Relaxed crystal structures

TmCu2Si2 (I4/mmm), relaxed in r2SCAN:
{"group": "I4/mmm", "cell": {"a": 3.918, "c": 9.894}, "sites": [["Tm", "2a", 0, 0, 0], ["Cu", "4d", 0, 0.5, 0.25], ["Si", "4e", 0, 0, 0.3828]]}

SrCuSi (P63/mmc), relaxed in PBEsol:
{"group": "P6_3/mmc", "cell": {"a": 4.061, "c": 9.224}, "sites": [["Sr", "2a", 0, 0, 0], ["Cu", "2c", "1/3", "2/3", 0.25], ["Si", "2d", "1/3", "2/3", 0.75]]}

Ba2CuSi (Pmmn), relaxed in r2SCAN:
{"group": "Pmmn", "origin": 2, "cell": {"a": 5.307, "b": 4.467, "c": 10.398}, "sites": [["Ba", "2a", 0.25, 0.25, 0.9159], ["Ba", "2b", 0.25, 0.75, 0.6042], ["Cu", "2a", 0.25, 0.25, 0.2211], ["Si", "2b", 0.25, 0.75, 0.2766]]}

BaSrCuSi (Pmmn), relaxed in r2SCAN:
{"group": "Pmmn", "origin": 2, "cell": {"a": 5.062, "b": 4.413, "c": 10.452}, "sites": [["Ba", "2a", 0.25, 0.25, 0.9109], ["Sr", "2b", 0.25, 0.75, 0.6058], ["Cu", "2a", 0.25, 0.25, 0.2267], ["Si", "2b", 0.25, 0.75, 0.2938]]}

RaCuSi (P213), relaxed in r2SCAN:
{"group": "P2_13", "cell": {"a": 6.731}, "sites": [["Ra", "4a", 0.129, 0.129, 0.129], ["Cu", "4a", 0.3991, 0.3991, 0.3991], ["Si", "4a", 0.8435, 0.8435, 0.8435]]}

RaBaCuSi (Pmmn), relaxed in r2SCAN:
{"group": "Pmmn", "origin": 2, "cell": {"a": 5.361, "b": 4.475, "c": 10.689}, "sites": [["Ra", "2a", 0.25, 0.25, 0.911], ["Ba", "2b", 0.25, 0.75, 0.6029], ["Cu", "2a", 0.25, 0.25, 0.2263], ["Si", "2b", 0.25, 0.75, 0.2849]]}

RaBa3Cu2Si2 (Pmmn), no spin, relaxed in r2SCAN:
{"group": "Pmmn", "origin": 2, "cell": {"a": 5.334, "b": 4.47, "c": 21.06}, "sites": [["Ra", "2a", 0.25, 0.25, 0.9545], ["Cu", "2a", 0.25, 0.25, 0.1149], ["Si", "2b", 0.25, 0.75, 0.1449], ["Ba", "2b", 0.25, 0.75, 0.7975], ["Ba", "2b", 0.25, 0.75, 0.3059], ["Si", "2b", 0.25, 0.75, 0.6359], ["Cu", "2a", 0.25, 0.25, 0.6088], ["Ba", "2a", 0.25, 0.25, 0.4588]]}

Ba2CuSi (Cmcm), relaxed in r2SCAN:
{"group": "Cmcm", "cell": {"a": 10.195, "b": 7.631, "c": 5.808}, "sites": [["Ba", "8g", 0.1655, 0.6471, 0.25], ["Cu", "4a", 0, 0, 0], ["Si", "4c", 0, 0.2446, 0.25]]}
